Relaxed structures: Pm-3m YMg(111) on P-3m1 SrZn2P2(0001)

4 cells of YMg(111) on 7 of SrZn2P2(0001), with [1-10] along [5-4-10]; the film is strained by +0.1% and +0.1% in the plane and +0.1% along its normal. The learned potential PET-MAD placed the film on the substrate, for up to three pairs of terminations. DFT then relaxed up to 6 Å on each side of the interface, with the rest of the substrate held and the rest of the film rigid, and the same atoms of each slab alone.

The interface (24 Mg, 56 P, 28 Sr, 24 Y and 56 Zn atoms), relaxed in r2SCAN+rVV10:
188
Lattice="-2.034 10.5691 0 -8.1361 -7.0461 0 0 0 53.76" pbc="T T F"
Zn -8.138 -2.347 7.125
Zn -4.07 -2.347 7.125
Zn -6.104 1.176 7.125
Zn -2.036 1.176 7.125
Zn -8.138 4.699 7.125
Zn -4.07 4.699 7.125
Zn -2.036 8.222 7.125
P -8.139 -4.697 7.472
P -6.105 -1.174 7.472
P -2.037 -1.174 7.472
P -8.139 2.349 7.472
P -4.071 2.349 7.472
P -6.105 5.872 7.472
P -2.037 5.872 7.472
Sr -6.104 -3.522 9.538
Sr -8.138 0.001 9.538
Sr -4.07 0.001 9.538
Sr -0.002 0.001 9.538
Sr -6.104 3.524 9.538
Sr -2.036 3.524 9.538
Sr -4.07 7.047 9.538
P -8.137 -2.349 11.473
P -4.069 -2.349 11.473
P -6.103 1.174 11.473
P -2.035 1.174 11.473
P -8.137 4.697 11.473
P -4.069 4.697 11.473
P -2.035 8.22 11.473
Zn -8.136 -4.697 12.137
Zn -6.102 -1.174 12.137
Zn -2.034 -1.174 12.137
Zn -8.136 2.349 12.137
Zn -4.068 2.349 12.137
Zn -6.102 5.872 12.137
Zn -2.034 5.872 12.137
Zn -8.136 -2.349 13.98
Zn -4.068 -2.349 13.98
Zn -6.102 1.174 13.98
Zn -2.034 1.174 13.98
Zn -8.136 4.697 13.98
Zn -4.068 4.697 13.98
Zn -2.034 8.22 13.98
P -8.136 -4.697 14.647
P -6.102 -1.174 14.647
P -2.034 -1.174 14.647
P -8.136 2.349 14.647
P -4.068 2.349 14.647
P -6.102 5.872 14.647
P -2.034 5.872 14.647
Sr -6.102 -3.523 16.598
Sr -8.136 0 16.598
Sr -4.068 0 16.598
Sr 0 0 16.598
Sr -6.102 3.523 16.598
Sr -2.034 3.523 16.598
Sr -4.068 7.046 16.598
P -8.136 -2.349 18.549
P -4.068 -2.349 18.549
P -6.102 1.174 18.549
P -2.034 1.174 18.549
P -8.136 4.697 18.549
P -4.068 4.697 18.549
P -2.034 8.22 18.549
Zn -8.136 -4.697 19.216
Zn -6.102 -1.174 19.216
Zn -2.034 -1.174 19.216
Zn -8.136 2.349 19.216
Zn -4.068 2.349 19.216
Zn -6.102 5.872 19.216
Zn -2.034 5.872 19.216
Zn -8.136 -2.349 21.059
Zn -4.068 -2.349 21.059
Zn -6.102 1.174 21.059
Zn -2.034 1.174 21.059
Zn -8.136 4.697 21.059
Zn -4.068 4.697 21.059
Zn -2.034 8.22 21.059
P -8.136 -4.697 21.726
P -6.102 -1.174 21.726
P -2.034 -1.174 21.726
P -8.136 2.349 21.726
P -4.068 2.349 21.726
P -6.102 5.872 21.726
P -2.034 5.872 21.726
Sr -6.102 -3.523 23.677
Sr -8.136 0 23.677
Sr -4.068 0 23.677
Sr 0 0 23.677
Sr -6.102 3.523 23.677
Sr -2.034 3.523 23.677
Sr -4.068 7.046 23.677
P -8.136 -2.349 25.628
P -4.068 -2.349 25.628
P -6.102 1.174 25.628
P -2.034 1.174 25.628
P -8.136 4.697 25.628
P -4.068 4.697 25.628
P -2.034 8.22 25.628
Zn -8.136 -4.697 26.295
Zn -6.102 -1.174 26.295
Zn -2.034 -1.174 26.295
Zn -8.136 2.349 26.295
Zn -4.068 2.349 26.295
Zn -6.102 5.872 26.295
Zn -2.034 5.872 26.295
Zn -8.136 -2.349 28.138
Zn -4.068 -2.349 28.138
Zn -6.102 1.174 28.138
Zn -2.034 1.174 28.138
Zn -8.136 4.697 28.138
Zn -4.068 4.697 28.138
Zn -2.034 8.22 28.138
P -8.149 -4.702 28.816
P -6.093 -1.177 28.811
P -2.036 -1.167 28.794
P -8.143 2.342 28.807
P -4.065 2.372 28.815
P -6.112 5.872 28.78
P -2.023 5.86 28.8
Sr -4.07 7.022 30.65
Sr -4.038 0.078 30.743
Sr -6.149 3.565 30.715
Sr -6.132 -3.568 30.757
Sr -8.116 -0.03 30.76
Sr -2.024 3.534 30.828
Sr -2.043 10.547 30.772
P -4.044 -2.318 32.463
P -6.151 1.249 32.725
P -2.086 8.079 32.697
P -7.955 -2.35 32.844
P -4.253 4.839 32.807
P -1.968 1.266 32.876
P -8.285 4.59 32.902
Zn -5.893 -1.134 33.467
Zn -3.773 2.706 33.761
Zn -4.21 7.811 33.85
Zn -6.232 3.605 33.921
Zn -8.128 -4.42 34.11
Zn -8.257 1.122 34.129
Zn -3.387 -0.424 34.164
Y -1.999 5.64 34.181
Y -4.926 -4.1 34.419
Y -2.321 10.242 34.505
Y -5.725 1.113 35.429
Mg -7.141 -1.83 35.824
Mg -2.486 1.762 35.889
Mg -7.718 3.601 36.136
Mg -3.782 7.268 36.363
Y -4.663 4.112 36.631
Y -3.893 -1.179 36.975
Y -7.767 -4.656 37.234
Y -8.766 0.743 37.17
Mg -1.729 4.814 37.911
Mg -0.782 -0.56 38.04
Mg -6.674 6.418 38.015
Mg -5.764 1.335 38.425
Y -6.8 -1.671 39.184
Y -2.717 1.856 39.206
Y -7.843 3.597 39.3
Y -3.728 7.134 39.384
Mg -7.815 -4.611 40.388
Mg -3.747 -1.089 40.388
Mg -8.832 0.673 40.388
Mg -4.764 4.196 40.388
Y -4.764 -4.024 41.487
Y -0.696 -0.501 41.487
Y -5.781 1.26 41.487
Y -1.713 4.783 41.487
Mg -6.795 -1.676 42.49
Mg -2.727 1.847 42.49
Mg -7.812 3.609 42.49
Mg -3.744 7.132 42.49
Y -7.815 -4.612 43.666
Y -3.747 -1.089 43.666
Y -8.832 0.672 43.666
Y -4.764 4.195 43.666
Mg -4.763 -4.025 44.914
Mg -0.695 -0.502 44.914
Mg -5.78 1.26 44.914
Mg -1.712 4.783 44.914
Y -6.8 -1.679 45.667
Y -2.732 1.844 45.667
Y -7.817 3.606 45.667
Y -3.749 7.129 45.667
Mg -7.817 -4.614 46.707
Mg -3.749 -1.091 46.707
Mg -8.834 0.671 46.707
Mg -4.766 4.194 46.707

The strained slab of Pm-3m YMg(111) alone (24 Mg and 24 Y atoms), relaxed in r2SCAN+rVV10:
48
Lattice="-2.034 10.5691 0 -8.1361 -7.0461 0 0 0 25.6" pbc="T T F"
Y -4.799 -3.995 6.944
Y -0.731 -0.471 6.944
Y -5.816 1.29 6.944
Y -1.748 4.813 6.944
Mg -6.837 -1.656 7.923
Mg -2.768 1.867 7.923
Mg -7.853 3.628 7.923
Mg -3.785 7.152 7.923
Y -7.854 -4.589 8.977
Y -3.786 -1.066 8.977
Y -8.871 0.695 8.977
Y -4.803 4.218 8.977
Mg -4.803 -3.999 10.136
Mg -0.735 -0.476 10.136
Mg -5.82 1.286 10.136
Mg -1.752 4.809 10.136
Y -6.842 -1.66 11.191
Y -2.774 1.863 11.191
Y -7.859 3.625 11.191
Y -3.791 7.148 11.191
Mg -7.861 -4.599 12.311
Mg -3.793 -1.076 12.311
Mg -8.878 0.686 12.311
Mg -4.81 4.209 12.311
Y -4.81 -4.012 13.41
Y -0.742 -0.488 13.41
Y -5.827 1.273 13.41
Y -1.759 4.796 13.41
Mg -6.841 -1.663 14.413
Mg -2.773 1.86 14.413
Mg -7.858 3.622 14.413
Mg -3.79 7.145 14.413
Y -7.862 -4.599 15.589
Y -3.794 -1.076 15.589
Y -8.879 0.685 15.589
Y -4.811 4.208 15.589
Mg -4.809 -4.012 16.837
Mg -0.741 -0.489 16.837
Mg -5.826 1.273 16.837
Mg -1.758 4.796 16.837
Y -6.846 -1.666 17.59
Y -2.778 1.857 17.59
Y -7.863 3.619 17.59
Y -3.795 7.142 17.59
Mg -7.864 -4.601 18.63
Mg -3.796 -1.078 18.63
Mg -8.881 0.684 18.63
Mg -4.813 4.207 18.63

The interface (24 Mg, 56 P, 28 Sr, 24 Y and 56 Zn atoms), relaxed in r2SCAN+rVV10:
188
Lattice="-2.034 10.5691 0 -8.1361 -7.0461 0 0 0 53.76" pbc="T T F"
Zn -8.138 -2.347 7.221
Zn -4.07 -2.347 7.221
Zn -6.104 1.176 7.221
Zn -2.036 1.176 7.221
Zn -8.138 4.699 7.221
Zn -4.07 4.699 7.221
Zn -2.036 8.222 7.221
P -8.139 -4.697 7.568
P -6.105 -1.174 7.568
P -2.037 -1.174 7.568
P -8.139 2.349 7.568
P -4.071 2.349 7.568
P -6.105 5.872 7.568
P -2.037 5.872 7.568
Sr -6.104 -3.522 9.634
Sr -8.138 0.001 9.634
Sr -4.07 0.001 9.634
Sr -0.002 0.001 9.634
Sr -6.104 3.524 9.634
Sr -2.036 3.524 9.634
Sr -4.07 7.047 9.634
P -8.137 -2.349 11.57
P -4.069 -2.349 11.57
P -6.103 1.174 11.57
P -2.035 1.174 11.57
P -8.137 4.697 11.57
P -4.069 4.697 11.57
P -2.035 8.22 11.57
Zn -8.136 -4.697 12.233
Zn -6.102 -1.174 12.233
Zn -2.034 -1.174 12.233
Zn -8.136 2.349 12.233
Zn -4.068 2.349 12.233
Zn -6.102 5.872 12.233
Zn -2.034 5.872 12.233
Zn -8.136 -2.349 14.076
Zn -4.068 -2.349 14.076
Zn -6.102 1.174 14.076
Zn -2.034 1.174 14.076
Zn -8.136 4.697 14.076
Zn -4.068 4.697 14.076
Zn -2.034 8.22 14.076
P -8.136 -4.697 14.743
P -6.102 -1.174 14.743
P -2.034 -1.174 14.743
P -8.136 2.349 14.743
P -4.068 2.349 14.743
P -6.102 5.872 14.743
P -2.034 5.872 14.743
Sr -6.102 -3.523 16.694
Sr -8.136 0 16.694
Sr -4.068 0 16.694
Sr 0 0 16.694
Sr -6.102 3.523 16.694
Sr -2.034 3.523 16.694
Sr -4.068 7.046 16.694
P -8.136 -2.349 18.645
P -4.068 -2.349 18.645
P -6.102 1.174 18.645
P -2.034 1.174 18.645
P -8.136 4.697 18.645
P -4.068 4.697 18.645
P -2.034 8.22 18.645
Zn -8.136 -4.697 19.312
Zn -6.102 -1.174 19.312
Zn -2.034 -1.174 19.312
Zn -8.136 2.349 19.312
Zn -4.068 2.349 19.312
Zn -6.102 5.872 19.312
Zn -2.034 5.872 19.312
Zn -8.136 -2.349 21.155
Zn -4.068 -2.349 21.155
Zn -6.102 1.174 21.155
Zn -2.034 1.174 21.155
Zn -8.136 4.697 21.155
Zn -4.068 4.697 21.155
Zn -2.034 8.22 21.155
P -8.136 -4.697 21.822
P -6.102 -1.174 21.822
P -2.034 -1.174 21.822
P -8.136 2.349 21.822
P -4.068 2.349 21.822
P -6.102 5.872 21.822
P -2.034 5.872 21.822
Sr -6.102 -3.523 23.773
Sr -8.136 0 23.773
Sr -4.068 0 23.773
Sr 0 0 23.773
Sr -6.102 3.523 23.773
Sr -2.034 3.523 23.773
Sr -4.068 7.046 23.773
P -8.136 -2.349 25.724
P -4.068 -2.349 25.724
P -6.102 1.174 25.724
P -2.034 1.174 25.724
P -8.136 4.697 25.724
P -4.068 4.697 25.724
P -2.034 8.22 25.724
Zn -8.136 -4.697 26.392
Zn -6.102 -1.174 26.392
Zn -2.034 -1.174 26.392
Zn -8.136 2.349 26.392
Zn -4.068 2.349 26.392
Zn -6.102 5.872 26.392
Zn -2.034 5.872 26.392
Zn -8.136 -2.349 28.234
Zn -4.068 -2.349 28.234
Zn -6.102 1.174 28.234
Zn -2.034 1.174 28.234
Zn -8.136 4.697 28.234
Zn -4.068 4.697 28.234
Zn -2.034 8.22 28.234
P -8.127 -4.689 28.908
P -6.1 -1.191 28.884
P -2.03 -1.187 28.909
P -8.123 2.357 28.884
P -4.08 2.351 28.908
P -6.102 5.87 28.935
P -2.048 5.877 28.884
Sr -8.135 -0.003 30.733
Sr -4.107 -0.041 30.818
Sr -10.115 3.508 30.818
Sr -2.048 3.574 30.818
Sr -6.074 -3.506 30.908
Sr -6.131 3.532 30.906
Sr -4.064 7.012 30.903
P -2.035 1.172 32.522
P -8.109 -2.224 32.766
P -6.226 1.125 32.764
P -1.934 8.128 32.759
P -3.902 -2.327 33.081
P -4.126 4.543 33.073
P -8.231 4.826 33.075
Zn -8.312 -4.571 33.403
Zn -1.825 -1.092 33.396
Zn -4.098 2.126 33.411
Zn -6.104 5.862 34.234
Zn -5.042 -0.247 34.271
Zn -9.471 2.783 34.274
Zn -1.754 4.485 34.265
Mg -6.261 -2.728 34.514
Mg -6.715 2.976 34.509
Mg -3.292 6.776 34.504
Y -8.135 -0.007 34.825
Mg -2.042 1.165 35.083
Y -6.792 -5.482 35.902
Y -3.384 -1.978 35.9
Y -4.074 3.913 35.896
Mg -5.004 0.804 36.752
Mg -0.865 3.929 36.751
Mg -2.269 9.342 36.756
Mg -6.11 5.852 37.085
Y -6.148 -2.232 37.905
Y -7.21 2.821 37.904
Y -2.926 6.427 37.896
Y -2.032 1.168 38.177
Mg -8.144 -0.011 38.941
Mg -7.08 -5.265 39.059
Mg -3.04 -1.826 39.061
Mg -4.126 3.527 39.056
Y -5.089 0.572 40.131
Y -1.021 4.095 40.131
Y -6.106 5.857 40.131
Y -2.038 9.38 40.131
Mg -6.106 -2.364 41.23
Mg -2.038 1.159 41.23
Mg -7.123 2.921 41.23
Mg -3.055 6.444 41.23
Y -7.127 -5.301 42.304
Y -3.059 -1.778 42.304
Y -8.144 -0.016 42.304
Y -4.076 3.507 42.304
Mg -5.091 0.572 43.393
Mg -1.023 4.095 43.393
Mg -6.108 5.857 43.393
Mg -2.04 9.38 43.393
Y -6.108 -2.366 44.556
Y -2.04 1.157 44.556
Y -7.125 2.919 44.556
Y -3.057 6.442 44.556
Mg -7.123 -5.3 45.583
Mg -3.055 -1.777 45.583
Mg -8.14 -0.016 45.583
Mg -4.072 3.507 45.583
Y -5.093 0.569 46.554
Y -1.025 4.092 46.554
Y -6.11 5.853 46.554
Y -2.042 9.376 46.554

The strained slab of Pm-3m YMg(111) alone (24 Mg and 24 Y atoms), relaxed in r2SCAN+rVV10:
48
Lattice="-2.034 10.5691 0 -8.1361 -7.0461 0 0 0 25.6" pbc="T T F"
Mg -6.1 -2.366 6.954
Mg -2.035 1.155 6.956
Mg -7.119 2.917 6.954
Mg -3.047 6.442 6.952
Y -7.118 -5.301 8.022
Y -3.049 -1.781 8.023
Y -8.135 -0.017 8.024
Y -4.068 3.51 8.022
Mg -5.084 0.568 8.749
Mg -1.018 4.09 8.753
Mg -6.104 5.852 8.757
Mg -2.034 9.376 8.753
Y -6.105 -2.367 10.022
Y -2.036 1.155 10.022
Y -7.121 2.916 10.022
Y -3.053 6.439 10.021
Mg -7.121 -5.301 11.179
Mg -3.054 -1.778 11.18
Mg -8.14 -0.016 11.181
Mg -4.071 3.507 11.179
Y -5.089 0.574 12.203
Y -1.021 4.097 12.203
Y -6.106 5.859 12.203
Y -2.038 9.382 12.203
Mg -6.106 -2.362 13.303
Mg -2.038 1.161 13.303
Mg -7.123 2.923 13.303
Mg -3.055 6.446 13.303
Y -7.127 -5.299 14.377
Y -3.059 -1.776 14.377
Y -8.144 -0.014 14.377
Y -4.076 3.509 14.377
Mg -5.091 0.574 15.466
Mg -1.023 4.097 15.466
Mg -6.108 5.859 15.466
Mg -2.04 9.382 15.466
Y -6.108 -2.364 16.629
Y -2.039 1.159 16.629
Y -7.125 2.921 16.629
Y -3.057 6.444 16.629
Mg -7.123 -5.298 17.656
Mg -3.055 -1.775 17.656
Mg -8.14 -0.014 17.656
Mg -4.072 3.509 17.656
Y -5.093 0.571 18.627
Y -1.025 4.094 18.627
Y -6.11 5.855 18.627
Y -2.042 9.378 18.627
